Relaxed crystal structures

Li2PdAs2 (I41/amd), relaxed in r2SCAN:
{"group": "I4_1/amd", "origin": 2, "cell": {"a": 4.311, "c": 17.308}, "sites": [["Li", "8e", 0, 0.25, 0.0462], ["Pd", "4a", 0, 0.75, 0.125], ["As", "8e", 0, 0.25, 0.2037]]}

PdCu2H2 (P-3m1), relaxed in r2SCAN:
{"group": "P-3m1", "cell": {"a": 2.759, "c": 6.937}, "sites": [["Pd", "1a", 0, 0, 0], ["Cu", "2d", "1/3", "2/3", 0.3531], ["H", "2c", 0, 0, 0.2477]]}

PdCu2H2 (I-4m2), relaxed in r2SCAN:
{"group": "I-4m2", "cell": {"a": 2.757, "c": 12.109}, "sites": [["Pd", "2a", 0, 0, 0], ["Cu", "4e", 0, 0, 0.3191], ["H", "4f", 0, 0.5, 0.0955]]}

Mg2PdB2 (R-3m), relaxed in r2SCAN:
{"group": "R-3m", "cell": {"a": 3.069, "c": 22.627}, "sites": [["Pd", "3a", 0, 0, 0], ["Mg", "6c", 0, 0, 0.4242], ["B", "6c", 0, 0, 0.1665]]}

Mg2PdB2 (P-6m2), relaxed in r2SCAN:
{"group": "P-6m2", "cell": {"a": 3.069, "c": 7.541}, "sites": [["Pd", "1c", "1/3", "2/3", 0], ["Mg", "2g", 0, 0, 0.2723], ["B", "1d", "1/3", "2/3", 0.5], ["B", "1f", "2/3", "1/3", 0.5]]}

Mg2PdH2 (I4/mmm), relaxed in PBEsol:
{"group": "I4/mmm", "cell": {"a": 3.285, "c": 10.832}, "sites": [["Mg", "4e", 0, 0, 0.3642], ["Pd", "2a", 0, 0, 0], ["H", "4e", 0, 0, 0.169]]}

Mg2PdH2 (I4/mmm), relaxed in r2SCAN:
{"group": "I4/mmm", "cell": {"a": 3.301, "c": 10.802}, "sites": [["Mg", "4e", 0, 0, 0.365], ["Pd", "2a", 0, 0, 0], ["H", "4e", 0, 0, 0.1738]]}

PdPt2H2 (P-3m1), relaxed in r2SCAN:
{"group": "P-3m1", "cell": {"a": 2.887, "c": 7.434}, "sites": [["Pd", "1a", 0, 0, 0], ["Pt", "2d", "1/3", "2/3", 0.3439], ["H", "2c", 0, 0, 0.2397]]}

Th2PdC2 (I4/mmm), relaxed in r2SCAN:
{"group": "I4/mmm", "cell": {"a": 3.753, "c": 13.039}, "sites": [["Th", "4e", 0, 0, 0.3493], ["Pd", "2a", 0, 0, 0], ["C", "4e", 0, 0, 0.1651]]}

Li2PdP2 (I41/amd), relaxed in PBEsol:
{"group": "I4_1/amd", "origin": 2, "cell": {"a": 4.084, "c": 16.492}, "sites": [["Li", "8e", 0, 0.25, 0.0453], ["Pd", "4a", 0, 0.75, 0.125], ["P", "8e", 0, 0.25, 0.2068]]}

Mg2PdSi2 (I41/amd), relaxed in PBEsol:
{"group": "I4_1/amd", "origin": 2, "cell": {"a": 4.337, "c": 17.894}, "sites": [["Mg", "8e", 0, 0.25, 0.0513], ["Pd", "4a", 0, 0.75, 0.125], ["Si", "8e", 0, 0.25, 0.2053]]}
